Relaxed structures: Fm-3m Li2O(111) on P31c Si3N4(10-10)

10 cells of Li2O(111) on 2 of Si3N4(10-10), with [1-21] along [0001]; the film is strained by +0.4% and −4.0% in the plane and +1.1% along its normal. The learned potential PET-MAD placed the film on the substrate, for up to three pairs of terminations. DFT then relaxed up to 6 Å on each side of the interface, with the rest of the substrate held and the rest of the film rigid, and the same atoms of each slab alone.

The interface (140 Li, 96 N, 70 O and 72 Si atoms), relaxed in r2SCAN+rVV10:
378
Lattice="5.6136 0 0 0 15.4883 0 0 0 51.2" pbc="T T F"
Si 5.57 0.753 6.696
Si 5.57 8.497 6.696
N 1.598 1.053 6.838
N 1.598 8.797 6.838
N 2.188 3.832 6.973
N 2.188 11.576 6.973
N 4.275 1.631 7.168
N 0.08 6.882 7.187
N 4.275 9.376 7.168
N 0.08 14.626 7.187
Si 2.639 2.337 7.32
Si 2.639 10.081 7.32
N 2.951 6.314 7.544
N 2.951 14.058 7.544
Si 1.681 7.311 7.798
Si 1.681 15.055 7.798
Si 2.659 4.718 8.288
Si 4.455 6.425 8.307
Si 2.659 12.462 8.288
Si 4.455 14.169 8.307
Si 4.406 1.581 8.986
N 4.346 4.861 8.983
Si 4.406 9.325 8.986
N 4.346 12.605 8.983
N 2.893 2.305 9.137
N 2.893 10.049 9.137
N 0.167 2.429 9.475
N 1.585 7.73 9.468
N 4.462 7.704 9.481
N 0.167 10.174 9.475
N 4.462 15.448 9.481
N 1.585 15.474 9.468
N 1.467 4.974 9.601
N 1.467 12.718 9.601
Si 5.582 4.106 9.913
Si 5.582 11.85 9.913
Si 1.6 1.611 9.999
Si 1.6 9.356 9.999
Si 1.617 6.413 10.551
Si 1.617 14.157 10.551
Si 4.442 7.4 11.154
Si 4.442 15.145 11.154
N 3.018 6.502 11.55
N 3.018 14.246 11.55
N 5.298 3.872 11.645
N 0.223 6.506 11.573
N 5.298 11.616 11.645
N 0.223 14.25 11.573
N 1.53 1.687 11.72
N 1.53 9.431 11.72
N 4.337 1.158 12.025
N 4.337 8.902 12.025
Si 5.612 2.301 12.296
Si 5.612 10.045 12.296
Si 5.612 5.221 12.68
Si 5.612 12.966 12.68
Si 2.806 1.349 12.845
Si 2.806 9.093 12.845
Si 2.806 6.173 13.229
Si 2.806 13.917 13.229
N 1.53 5.03 13.5
N 1.53 12.774 13.5
N 4.337 5.559 13.805
N 4.337 13.303 13.805
N 2.491 0 13.881
N 2.491 7.744 13.881
N 3.025 2.628 14.003
N 0.218 2.664 13.982
N 0.218 10.409 13.982
N 3.025 10.372 14.003
Si 1.64 3.558 14.416
Si 1.64 11.303 14.416
Si 4.447 2.557 14.995
Si 4.447 10.301 14.995
Si 4.447 5.501 15.538
Si 4.447 13.245 15.538
Si 2.806 0.222 15.566
Si 2.806 7.966 15.566
N 4.337 1.028 15.811
N 4.337 8.772 15.811
N 1.644 3.872 16.116
N 4.45 3.872 16.116
N 0.218 6.324 16.137
N 3.025 6.324 16.095
N 1.644 11.616 16.116
N 4.45 11.616 16.116
N 0.218 14.068 16.137
N 3.025 14.068 16.095
N 1.53 1.028 16.421
N 1.53 8.772 16.421
Si 5.612 0.222 16.666
Si 1.64 5.501 16.694
Si 5.612 7.966 16.666
Si 1.64 13.245 16.694
Si 1.64 2.557 17.237
Si 1.64 10.301 17.237
Si 4.447 3.558 17.816
Si 4.447 11.303 17.816
N 0.218 2.628 18.229
N 3.025 2.664 18.25
N 0.218 10.372 18.229
N 3.025 10.409 18.25
N 5.298 0 18.352
N 1.53 5.559 18.427
N 5.298 7.744 18.352
N 1.53 13.303 18.427
N 4.337 5.03 18.732
N 4.337 12.774 18.732
Si 5.612 6.173 19.003
Si 5.612 13.917 19.003
Si 5.612 1.349 19.387
Si 5.612 9.093 19.387
Si 2.806 5.221 19.552
Si 2.806 12.966 19.552
Si 2.806 2.301 19.936
Si 2.806 10.045 19.936
N 1.53 1.158 20.207
N 1.53 8.902 20.207
N 4.354 1.713 20.506
N 4.364 9.484 20.517
N 2.504 3.883 20.604
N 3.035 6.522 20.635
N 2.517 11.631 20.645
N 0.221 6.506 20.676
N 0.21 14.245 20.693
N 3.033 14.241 20.692
Si 1.643 7.409 21.073
Si 1.635 15.143 21.105
Si 4.422 6.442 21.651
Si 4.432 14.151 21.717
Si 4.421 1.629 22.225
Si 4.442 9.403 22.243
Si 2.775 4.107 22.309
Si 2.78 11.866 22.385
N 4.254 5.007 22.617
N 1.692 7.698 22.737
N 4.407 7.762 22.718
N 4.289 12.727 22.721
N 4.4 0.003 22.774
N 2.998 2.449 22.751
N 3.007 10.195 22.816
N 1.642 15.463 22.782
N 0.11 2.362 23.054
N 0.144 10.04 23.136
N 1.523 4.861 23.218
Si 1.635 1.603 23.279
Si 1.675 9.287 23.345
N 1.564 12.656 23.358
Si 5.47 4.753 23.865
Si 1.677 6.428 23.898
Si 5.501 12.458 24.024
Si 1.645 14.255 24.032
Si 4.445 7.336 24.369
Si 4.429 15.146 24.462
N 0.143 6.343 24.647
Si 5.484 2.363 24.829
N 0.093 14.089 24.786
Si 5.482 9.941 24.911
N 1.492 1.715 25.025
N 2.943 6.726 25.002
N 1.478 9.177 25.101
N 2.865 14.767 25.151
N 5.043 3.889 25.25
N 4.41 1.158 25.353
N 4.328 8.746 25.385
N 5.157 11.486 25.368
Si 2.75 0.939 25.843
Si 2.7 8.24 25.873
Li 3.817 5.714 26.762
Li 3.92 3.286 26.933
Li 0.599 4.523 26.898
Li 0.34 7.757 26.983
Li 0.524 1.319 27.195
Li 4.033 9.784 27.201
Li 0.852 11.001 27.222
Li 3.802 12.289 27.203
Li 0.788 13.748 27.197
Li 3.93 14.904 27.282
O 2.645 1.209 27.434
O 2.556 7.889 27.435
O 2.765 4.537 27.861
O 5.449 6.138 27.896
O 5.507 2.935 27.995
O 2.807 10.814 28.045
O 5.546 9.283 28.061
O 2.833 13.795 28.145
O 5.548 15.328 28.094
O 0.017 12.341 28.205
Li 1.739 6.102 28.286
Li 1.748 3.06 28.421
Li 1.767 9.32 28.508
Li 4.56 1.403 28.636
Li 4.597 4.575 28.644
Li 4.556 7.699 28.602
Li 1.786 15.256 28.608
Li 1.874 12.327 28.709
Li 4.678 10.877 28.827
Li 4.662 13.75 28.846
Li 5.565 2.995 29.925
Li 2.707 4.584 29.865
Li 5.58 6.131 29.89
Li 5.584 9.217 29.974
Li 2.761 10.756 29.996
Li 2.781 13.837 30.048
Li 5.577 15.39 30.008
Li 2.715 7.666 30.129
Li 0.045 12.313 30.102
Li 2.727 1.46 30.175
O 4.584 1.467 30.641
O 1.819 3.009 30.6
O 4.637 4.568 30.626
O 1.812 6.124 30.597
O 4.587 7.655 30.612
O 1.828 9.189 30.657
O 4.659 10.753 30.733
O 1.863 12.3 30.746
O 1.829 15.425 30.674
O 4.663 13.859 30.758
Li 0.842 1.475 31.328
Li 3.702 3.066 31.299
Li 0.881 4.57 31.277
Li 3.708 6.077 31.292
Li 0.844 7.653 31.317
Li 3.712 9.232 31.336
Li 0.909 10.741 31.358
Li 3.712 12.295 31.364
Li 0.908 13.864 31.369
Li 3.715 15.378 31.358
Li 4.652 1.465 32.663
Li 1.846 3.014 32.663
Li 4.652 4.563 32.663
Li 1.846 6.112 32.663
Li 4.652 7.661 32.663
Li 1.846 9.21 32.663
Li 4.652 10.758 32.663
Li 1.846 12.307 32.663
Li 4.652 13.856 32.663
Li 1.846 15.405 32.663
O 0.907 1.464 33.33
O 3.714 3.013 33.33
O 0.907 4.562 33.33
O 3.714 6.111 33.33
O 0.907 7.66 33.33
O 3.714 9.209 33.33
O 0.907 10.757 33.33
O 3.714 12.306 33.33
O 0.907 13.855 33.33
O 3.714 15.404 33.33
Li 2.773 1.465 34
Li 5.58 3.014 34
Li 2.773 4.562 34
Li 5.58 6.111 34
Li 2.773 7.66 34
Li 5.58 9.209 34
Li 2.773 10.758 34
Li 5.58 12.307 34
Li 2.773 13.855 34
Li 5.58 15.404 34
Li 0.91 1.465 35.327
Li 3.717 3.014 35.327
Li 0.91 4.563 35.327
Li 3.717 6.112 35.327
Li 0.91 7.661 35.327
Li 3.717 9.21 35.327
Li 0.91 10.758 35.327
Li 3.717 12.307 35.327
Li 0.91 13.856 35.327
Li 3.717 15.405 35.327
O 2.778 1.464 35.994
O 5.585 3.013 35.994
O 2.778 4.562 35.994
O 5.585 6.111 35.994
O 2.778 7.66 35.994
O 5.585 9.209 35.994
O 2.778 10.757 35.994
O 5.585 12.306 35.994
O 2.778 13.855 35.994
O 5.585 15.404 35.994
Li 4.645 1.465 36.663
Li 1.838 3.014 36.663
Li 4.645 4.562 36.663
Li 1.838 6.111 36.663
Li 4.645 7.66 36.663
Li 1.838 9.209 36.663
Li 4.645 10.758 36.663
Li 1.838 12.307 36.663
Li 4.645 13.855 36.663
Li 1.838 15.404 36.663
Li 2.781 1.465 37.991
Li 5.588 3.014 37.991
Li 2.781 4.563 37.991
Li 5.588 6.112 37.991
Li 2.781 7.661 37.991
Li 5.588 9.21 37.991
Li 2.781 10.758 37.991
Li 5.588 12.307 37.991
Li 2.781 13.856 37.991
Li 5.588 15.405 37.991
O 4.649 1.464 38.658
O 1.843 3.013 38.658
O 4.649 4.562 38.658
O 1.843 6.111 38.658
O 4.649 7.66 38.658
O 1.843 9.209 38.658
O 4.649 10.757 38.658
O 1.843 12.306 38.658
O 4.649 13.855 38.658
O 1.843 15.404 38.658
Li 0.902 1.465 39.327
Li 3.709 3.014 39.327
Li 0.902 4.562 39.327
Li 3.709 6.111 39.327
Li 0.902 7.66 39.327
Li 3.709 9.209 39.327
Li 0.902 10.758 39.327
Li 3.709 12.307 39.327
Li 0.902 13.855 39.327
Li 3.709 15.404 39.327
Li 4.664 1.464 40.637
Li 1.858 3.013 40.637
Li 4.664 4.561 40.637
Li 1.858 6.11 40.637
Li 4.664 7.659 40.637
Li 1.858 9.208 40.637
Li 4.664 10.757 40.637
Li 1.858 12.306 40.637
Li 4.664 13.855 40.637
Li 1.858 15.403 40.637
O 0.924 1.464 41.289
O 3.731 3.013 41.289
O 0.924 4.561 41.289
O 3.731 6.11 41.289
O 0.924 7.659 41.289
O 3.731 9.208 41.289
O 0.924 10.757 41.289
O 3.731 12.306 41.289
O 0.924 13.854 41.289
O 3.731 15.403 41.289
Li 2.791 1.463 41.958
Li 5.598 3.012 41.958
Li 2.791 4.561 41.958
Li 5.598 6.109 41.958
Li 2.791 7.658 41.958
Li 5.598 9.207 41.958
Li 2.791 10.756 41.958
Li 5.598 12.305 41.958
Li 2.791 13.854 41.958
Li 5.598 15.402 41.958
Li 0.941 1.466 43.277
Li 3.748 3.015 43.277
Li 0.941 4.564 43.277
Li 3.748 6.113 43.277
Li 0.941 7.662 43.277
Li 3.748 9.21 43.277
Li 0.941 10.759 43.277
Li 3.748 12.308 43.277
Li 0.941 13.857 43.277
Li 3.748 15.406 43.277
O 2.811 1.466 43.943
O 0.004 3.015 43.943
O 2.811 4.564 43.943
O 0.004 6.113 43.943
O 2.811 7.661 43.943
O 0.004 9.21 43.943
O 2.811 10.759 43.943
O 0.004 12.308 43.943
O 2.811 13.857 43.943
O 0.004 15.406 43.943
Li 4.69 1.464 44.586
Li 1.884 3.013 44.586
Li 4.69 4.562 44.586
Li 1.884 6.111 44.586
Li 4.69 7.66 44.586
Li 1.884 9.208 44.586
Li 4.69 10.757 44.586
Li 1.884 12.306 44.586
Li 4.69 13.855 44.586
Li 1.884 15.404 44.586

The strained slab of Fm-3m Li2O(111) alone (140 Li and 70 O atoms), relaxed in r2SCAN+rVV10:
210
Lattice="5.6136 0 0 0 15.4883 0 0 0 30.24" pbc="T T F"
Li 0.854 1.469 6.502
Li 3.661 3.018 6.502
Li 0.854 4.566 6.502
Li 3.661 6.115 6.502
Li 0.854 7.664 6.502
Li 3.661 9.213 6.502
Li 0.854 10.762 6.502
Li 3.661 12.311 6.502
Li 0.854 13.859 6.502
Li 3.661 15.408 6.502
O 2.735 1.469 7.144
O 5.542 3.018 7.144
O 2.735 4.567 7.144
O 5.542 6.116 7.144
O 2.735 7.664 7.144
O 5.542 9.213 7.144
O 2.735 10.762 7.144
O 5.542 12.311 7.144
O 2.735 13.86 7.144
O 5.542 15.409 7.144
Li 4.607 1.469 7.816
Li 1.8 3.018 7.816
Li 4.607 4.567 7.816
Li 1.8 6.115 7.816
Li 4.607 7.664 7.816
Li 1.8 9.213 7.816
Li 4.607 10.762 7.816
Li 1.8 12.311 7.816
Li 4.607 13.86 7.816
Li 1.8 15.408 7.816
Li 2.754 1.47 9.139
Li 5.561 3.019 9.139
Li 2.754 4.567 9.139
Li 5.561 6.116 9.139
Li 2.754 7.665 9.139
Li 5.561 9.214 9.139
Li 2.754 10.763 9.139
Li 5.561 12.312 9.139
Li 2.754 13.86 9.139
Li 5.561 15.409 9.139
O 4.625 1.47 9.805
O 1.818 3.019 9.805
O 4.625 4.567 9.805
O 1.818 6.116 9.805
O 4.625 7.665 9.805
O 1.818 9.214 9.805
O 4.625 10.763 9.805
O 1.818 12.312 9.805
O 4.625 13.86 9.805
O 1.818 15.409 9.805
Li 0.882 1.47 10.472
Li 3.689 3.019 10.472
Li 0.882 4.568 10.472
Li 3.689 6.116 10.472
Li 0.882 7.665 10.472
Li 3.689 9.214 10.472
Li 0.882 10.763 10.472
Li 3.689 12.312 10.472
Li 0.882 13.861 10.472
Li 3.689 15.409 10.472
Li 4.644 1.471 11.788
Li 1.837 3.02 11.788
Li 4.644 4.569 11.788
Li 1.837 6.118 11.788
Li 4.644 7.667 11.788
Li 1.837 9.215 11.788
Li 4.644 10.764 11.788
Li 1.837 12.313 11.788
Li 4.644 13.862 11.788
Li 1.837 15.411 11.788
O 0.898 1.47 12.455
O 3.705 3.019 12.455
O 0.898 4.568 12.455
O 3.705 6.117 12.455
O 0.898 7.666 12.455
O 3.705 9.214 12.455
O 0.898 10.763 12.455
O 3.705 12.312 12.455
O 0.898 13.861 12.455
O 3.705 15.41 12.455
Li 2.765 1.47 13.124
Li 5.572 3.019 13.124
Li 2.765 4.568 13.124
Li 5.572 6.117 13.124
Li 2.765 7.666 13.124
Li 5.572 9.215 13.124
Li 2.765 10.764 13.124
Li 5.572 12.312 13.124
Li 2.765 13.861 13.124
Li 5.572 15.41 13.124
Li 0.901 1.471 14.451
Li 3.708 3.02 14.451
Li 0.901 4.569 14.451
Li 3.708 6.118 14.451
Li 0.901 7.667 14.451
Li 3.708 9.215 14.451
Li 0.901 10.764 14.451
Li 3.708 12.313 14.451
Li 0.901 13.862 14.451
Li 3.708 15.411 14.451
O 2.769 1.47 15.119
O 5.576 3.019 15.119
O 2.769 4.568 15.119
O 5.576 6.117 15.119
O 2.769 7.666 15.119
O 5.576 9.214 15.119
O 2.769 10.763 15.119
O 5.576 12.312 15.119
O 2.769 13.861 15.119
O 5.576 15.41 15.119
Li 4.636 1.47 15.788
Li 1.829 3.019 15.788
Li 4.636 4.568 15.788
Li 1.829 6.117 15.788
Li 4.636 7.666 15.788
Li 1.829 9.215 15.788
Li 4.636 10.764 15.788
Li 1.829 12.312 15.788
Li 4.636 13.861 15.788
Li 1.829 15.41 15.788
Li 2.772 1.471 17.115
Li 5.579 3.02 17.115
Li 2.772 4.569 17.115
Li 5.579 6.118 17.115
Li 2.772 7.667 17.115
Li 5.579 9.215 17.115
Li 2.772 10.764 17.115
Li 5.579 12.313 17.115
Li 2.772 13.862 17.115
Li 5.579 15.411 17.115
O 4.641 1.47 17.782
O 1.834 3.019 17.782
O 4.641 4.568 17.782
O 1.834 6.117 17.782
O 4.641 7.666 17.782
O 1.834 9.214 17.782
O 4.641 10.763 17.782
O 1.834 12.312 17.782
O 4.641 13.861 17.782
O 1.834 15.41 17.782
Li 0.894 1.47 18.452
Li 3.7 3.019 18.452
Li 0.894 4.568 18.452
Li 3.7 6.117 18.452
Li 0.894 7.666 18.452
Li 3.7 9.215 18.452
Li 0.894 10.764 18.452
Li 3.7 12.312 18.452
Li 0.894 13.861 18.452
Li 3.7 15.41 18.452
Li 4.656 1.47 19.761
Li 1.849 3.019 19.761
Li 4.656 4.567 19.761
Li 1.849 6.116 19.761
Li 4.656 7.665 19.761
Li 1.849 9.214 19.761
Li 4.656 10.763 19.761
Li 1.849 12.312 19.761
Li 4.656 13.86 19.761
Li 1.849 15.409 19.761
O 0.915 1.47 20.414
O 3.722 3.018 20.414
O 0.915 4.567 20.414
O 3.722 6.116 20.414
O 0.915 7.665 20.414
O 3.722 9.214 20.414
O 0.915 10.762 20.414
O 3.722 12.311 20.414
O 0.915 13.86 20.414
O 3.722 15.409 20.414
Li 2.782 1.469 21.083
Li 5.589 3.018 21.083
Li 2.782 4.566 21.083
Li 5.589 6.115 21.083
Li 2.782 7.664 21.083
Li 5.589 9.213 21.083
Li 2.782 10.762 21.083
Li 5.589 12.311 21.083
Li 2.782 13.859 21.083
Li 5.589 15.408 21.083
Li 0.933 1.472 22.401
Li 3.739 3.021 22.401
Li 0.933 4.57 22.401
Li 3.739 6.119 22.401
Li 0.933 7.667 22.401
Li 3.739 9.216 22.401
Li 0.933 10.765 22.401
Li 3.739 12.314 22.401
Li 0.933 13.863 22.401
Li 3.739 15.412 22.401
O 2.802 1.472 23.068
O 5.609 3.021 23.068
O 2.802 4.569 23.068
O 5.609 6.118 23.068
O 2.802 7.667 23.068
O 5.609 9.216 23.068
O 2.802 10.765 23.068
O 5.609 12.314 23.068
O 2.802 13.863 23.068
O 5.609 15.411 23.068
Li 4.681 1.47 23.71
Li 1.875 3.019 23.71
Li 4.681 4.568 23.71
Li 1.875 6.117 23.71
Li 4.681 7.665 23.71
Li 1.875 9.214 23.71
Li 4.681 10.763 23.71
Li 1.875 12.312 23.71
Li 4.681 13.861 23.71
Li 1.875 15.409 23.71
